Relaxed crystal structures

BiPO4 (P21/c), relaxed in r2SCAN:
{"group": "P2_1/n", "cell": {"a": 6.775, "b": 6.967, "c": 6.486, "beta": 103.96}, "sites": [["Bi", "4e", 0.2858, 0.1425, 0.088], ["P", "4e", 0.2981, 0.1625, 0.6133], ["O", "4e", 0.2606, 1.0071, 0.4419], ["O", "4e", 0.3766, 0.3426, 0.519], ["O", "4e", 0.4622, 0.1012, 0.8167], ["O", "4e", 0.1153, 0.2043, 0.7084]]}

BiPO4 (I41/a), relaxed in r2SCAN:
{"group": "I4_1/a", "origin": 2, "cell": {"a": 4.908, "c": 11.712}, "sites": [["Bi", "4b", 0, 0.25, 0.625], ["P", "4a", 0, 0.25, 0.125], ["O", "16f", 0.1177, 0.0133, 0.1972]]}

BiPO4 (I41/amd), relaxed in r2SCAN:
{"group": "I4_1/amd", "origin": 2, "cell": {"a": 7.115, "c": 6.2}, "sites": [["Bi", "4a", 0, 0.75, 0.125], ["P", "4b", 0, 0.25, 0.375], ["O", "16h", 0, 0.0796, 0.2203]]}

BiGeTaO6 (P312), relaxed in r2SCAN:
{"group": "P312", "cell": {"a": 5.156, "c": 4.972}, "sites": [["Bi", "1a", 0, 0, 0], ["Ge", "1d", "1/3", "2/3", 0.5], ["Ta", "1f", "2/3", "1/3", 0.5], ["O", "6l", 0.367, 0.9877, 0.2862]]}

BiSbSiO6 (P312), relaxed in r2SCAN:
{"group": "P312", "cell": {"a": 5.025, "c": 5.005}, "sites": [["Bi", "1a", 0, 0, 0], ["Si", "1d", "1/3", "2/3", 0.5], ["Sb", "1f", "2/3", "1/3", 0.5], ["O", "6l", 0.3624, 0.9741, 0.2934]]}

YBiO2Cl2 (P4mm), relaxed in r2SCAN:
{"group": "P4mm", "cell": {"a": 3.888, "c": 7.054}, "sites": [["Bi", "1a", 0, 0, 0.176], ["Y", "1b", 0.5, 0.5, 0.8372], ["O", "2c", 0.5, 0, 0.0065], ["Cl", "1b", 0.5, 0.5, 0.3948], ["Cl", "1a", 0, 0, 0.668]]}

Y2BiO3Cl3 (P21/m), relaxed in PBE0:
{"group": "P2_1/m", "cell": {"a": 11.498, "b": 3.776, "c": 9.262, "beta": 114.41}, "sites": [["Bi", "2e", 0.1346, 0.25, 0.1434], ["Y", "2e", 0.4622, 0.25, 0.1361], ["Y", "2e", 0.7948, 0.25, 0.1426], ["O", "2e", 0.2468, 0.25, 0.0039], ["O", "2e", 0.5863, 0.25, 0.0055], ["O", "2e", 0.9192, 0.25, -0.0027], ["Cl", "2e", 1.0077, 0.25, 0.6866], ["Cl", "2e", 0.3118, 0.25, 0.6917], ["Cl", "2e", 0.6181, 0.25, 0.6849]]}

Lu2BiO3Cl3 (P21/m), relaxed in PBE0:
{"group": "P2_1/m", "cell": {"a": 11.404, "b": 3.718, "c": 9.416, "beta": 113.37}, "sites": [["Bi", "2e", 0.1339, 0.25, 0.1419], ["Lu", "2e", 0.4607, 0.25, 0.1308], ["Lu", "2e", 0.7906, 0.25, 0.1355], ["O", "2e", 0.2491, 0.25, 0.0055], ["O", "2e", 0.5856, 0.25, 0.0049], ["O", "2e", 0.918, 0.25, 0.9983], ["Cl", "2e", 0.0165, 0.25, 0.6963], ["Cl", "2e", 0.3161, 0.25, 0.7015], ["Cl", "2e", 0.6178, 0.25, 0.6922]]}

YBiO2Cl2 (Pmm2), relaxed in PBE0:
{"group": "Pmm2", "cell": {"a": 11.542, "b": 3.799, "c": 8.004}, "sites": [["Bi", "1b", 0, 0.5, 0.851], ["Bi", "2e", 0.1697, 0, 0.1587], ["Y", "2f", 0.3358, 0.5, 0.8568], ["Y", "1c", 0.5, 0, 0.1486], ["O", "1a", 0, 0, -0.0011], ["O", "2f", 0.162, 0.5, 0.003], ["O", "2e", 0.3299, 0, 0.0078], ["O", "1d", 0.5, 0.5, -0.0028], ["Cl", "1b", 0, 0.5, 0.3396], ["Cl", "2e", 0.1947, 0, 0.6748], ["Cl", "2f", 0.3523, 0.5, 0.3305], ["Cl", "1c", 0.5, 0, 0.6841]]}

Y7Bi3O10Cl10 (Pm), relaxed in PBE0:
{"group": "Pm", "cell": {"a": 19.094, "b": 3.79, "c": 11.131, "beta": 133.28}, "sites": [["Bi", "1b", 0.9428, 0.5, 0.857], ["Bi", "1a", 0.1666, 0, 0.1598], ["Bi", "1a", 0.9612, 0, 0.16], ["Y", "1b", 0.1447, 0.5, 0.8571], ["Y", "1b", 0.7413, 0.5, 0.8584], ["Y", "1b", 0.3436, 0.5, 0.8574], ["Y", "1b", 0.5437, 0.5, 0.8602], ["Y", "1a", 0.3583, 0, 0.1414], ["Y", "1a", 0.7559, 0, 0.144], ["Y", "1a", 0.5551, 0, 0.1388], ["O", "1a", 0.0017, 0, 0.0043], ["O", "1b", 0.1005, 0.5, 0.007], ["O", "1b", 0.9049, 0.5, 0.0069], ["O", "1a", 0.2009, 0, 0.0067], ["O", "1a", 0.8047, 0, 0.0077], ["O", "1b", 0.2983, 0.5, -0.0043], ["O", "1b", 0.6995, 0.5, -0.0011], ["O", "1a", 0.3992, 0, -0.0025], ["O", "1a", 0.6003, 0, 0.0014], ["O", "1b", 0.4987, 0.5, -0.0029], ["Cl", "1b", 0.1351, 0.5, 0.338], ["Cl", "1b", 0.3486, 0.5, 0.3301], ["Cl", "1b", 0.9162, 0.5, 0.3298], ["Cl", "1b", 0.5297, 0.5, 0.3182], ["Cl", "1b", 0.7254, 0.5, 0.3229], ["Cl", "1a", 0.9868, 0, 0.6821], ["Cl", "1a", 0.7565, 0, 0.6799], ["Cl", "1a", 0.1714, 0, 0.6793], ["Cl", "1a", 0.5733, 0, 0.6829], ["Cl", "1a", 0.3724, 0, 0.6765]]}

Lu3Bi2O5Cl5 (P21/m), relaxed in PBE0:
{"group": "P2_1/m", "cell": {"a": 18.98, "b": 3.742, "c": 11.332, "beta": 131.22}, "sites": [["Bi", "2e", 0.0063, 0.25, 0.146], ["Bi", "2e", 0.2142, 0.25, 0.1516], ["Lu", "2e", 0.407, 0.25, 0.1371], ["Lu", "2e", 0.6005, 0.25, 0.1293], ["Lu", "2e", 0.7967, 0.25, 0.1292], ["O", "2e", 0.0524, 0.25, 0.0051], ["O", "2e", 0.2548, 0.25, 0.0101], ["O", "2e", 0.4516, 0.25, 0.0032], ["O", "2e", 0.6481, 0.25, -0.0015], ["O", "2e", 0.8457, 0.25, -0.0079], ["Cl", "2e", 0.8312, 0.25, 0.6817], ["Cl", "2e", 0.051, 0.25, 0.6988], ["Cl", "2e", 0.2327, 0.25, 0.701], ["Cl", "2e", 0.4217, 0.25, 0.6936], ["Cl", "2e", 0.6042, 0.25, 0.6834]]}

Y7Bi3O10Cl10 (Pm), relaxed in r2SCAN:
{"group": "Pm", "cell": {"a": 19.273, "b": 3.83, "c": 10.686, "beta": 136.3}, "sites": [["Bi", "1b", 0.936, 0.5, 0.84], ["Bi", "1a", 0.172, 0, 0.1651], ["Bi", "1a", 0.9678, 0, 0.1738], ["Y", "1b", 0.1312, 0.5, 0.825], ["Y", "1b", 0.737, 0.5, 0.843], ["Y", "1b", 0.3274, 0.5, 0.8126], ["Y", "1b", 0.5356, 0.5, 0.8318], ["Y", "1a", 0.3554, 0, 0.1275], ["Y", "1a", 0.7592, 0, 0.1514], ["Y", "1a", 0.5514, 0, 0.1276], ["O", "1a", 0.0033, 0, 0.0056], ["O", "1b", 0.0998, 0.5, 0.0006], ["O", "1b", 0.9061, 0.5, 0.0083], ["O", "1a", 0.1951, 0, -0.0104], ["O", "1a", 0.8053, 0, 0.0062], ["O", "1b", 0.2896, 0.5, 0.9699], ["O", "1b", 0.6989, 0.5, 0.9934], ["O", "1a", 0.3879, 0, 0.965], ["O", "1a", 0.5972, 0, -0.0118], ["O", "1b", 0.4907, 0.5, 0.9738], ["Cl", "1b", 0.1541, 0.5, 0.3794], ["Cl", "1b", 0.3543, 0.5, 0.3376], ["Cl", "1b", 0.928, 0.5, 0.3512], ["Cl", "1b", 0.5297, 0.5, 0.317], ["Cl", "1b", 0.7303, 0.5, 0.3347], ["Cl", "1a", 0.9657, 0, 0.651], ["Cl", "1a", 0.7496, 0, 0.6522], ["Cl", "1a", 0.148, 0, 0.6382], ["Cl", "1a", 0.5681, 0, 0.6519], ["Cl", "1a", 0.3661, 0, 0.6351]]}
